Relaxed crystal structures

Th2Ni3S2 (R-3m), relaxed in r2SCAN:
{"group": "R-3m", "cell": {"a": 4.607, "c": 23.538}, "sites": [["Ni", "9d", 0.5, 0, 0.5], ["Th", "6c", 0, 0, 0.4185], ["S", "6c", 0, 0, 0.2921]]}

Ca2Ni3S2 (R-3m), relaxed in r2SCAN:
{"group": "R-3m", "cell": {"a": 4.98, "c": 18.598}, "sites": [["Ni", "9d", 0.5, 0, 0.5], ["Ca", "6c", 0, 0, 0.4069], ["S", "6c", 0, 0, 0.255]]}

Th2Ni3Si2 (Cmcm), relaxed in r2SCAN:
{"group": "Cmcm", "cell": {"a": 4.024, "b": 30.48, "c": 4.077}, "sites": [["Th", "4c", 0, 0.0558, 0.25], ["Th", "4c", 0, 0.6739, 0.25], ["Ni", "4c", 0, 0.4788, 0.25], ["Ni", "4c", 0, 0.8667, 0.25], ["Ni", "4c", 0, 0.2487, 0.25], ["Si", "4c", 0, 0.4028, 0.25], ["Si", "4c", 0, 0.7891, 0.25]]}

Th2Ni3S2 (P21/m), relaxed in r2SCAN:
{"group": "P2_1/m", "cell": {"a": 7.597, "b": 4.125, "c": 8.181, "beta": 92.33}, "sites": [["Ni", "2e", 0.2456, 0.25, 0.9667], ["Ni", "2e", 0.5843, 0.25, 0.9474], ["Ni", "2e", 0.9132, 0.25, 1.0019], ["Th", "2e", 0.1169, 0.25, 0.2668], ["Th", "2e", 0.6141, 0.25, 0.2691], ["S", "2e", 0.6297, 0.25, 0.6451], ["S", "2e", 0.1332, 0.25, 0.6374]]}

Th2Ni3S2 (Cmcm), relaxed in r2SCAN:
{"group": "Cmcm", "cell": {"a": 3.785, "b": 36.99, "c": 3.76}, "sites": [["Ni", "4c", 0, 0.9784, 0.25], ["Ni", "4c", 0, 0.5193, 0.25], ["Ni", "4c", 0, 0.75, 0.25], ["Th", "4c", 0, 0.079, 0.25], ["Th", "4c", 0, 0.3071, 0.25], ["S", "4c", 0, 0.3915, 0.25], ["S", "4c", 0, 0.1646, 0.25]]}

Th2Ni3S2 (P21/c), relaxed in r2SCAN:
{"group": "P2_1/c", "cell": {"a": 8.518, "b": 4.049, "c": 7.615, "beta": 89.01}, "sites": [["Ni", "2a", 0, 0, 0], ["Ni", "4e", 0.9828, -0.0056, 0.3329], ["Th", "4e", 0.2713, 0.2402, 0.3791], ["S", "4e", 0.3728, 0.7484, 0.1276]]}
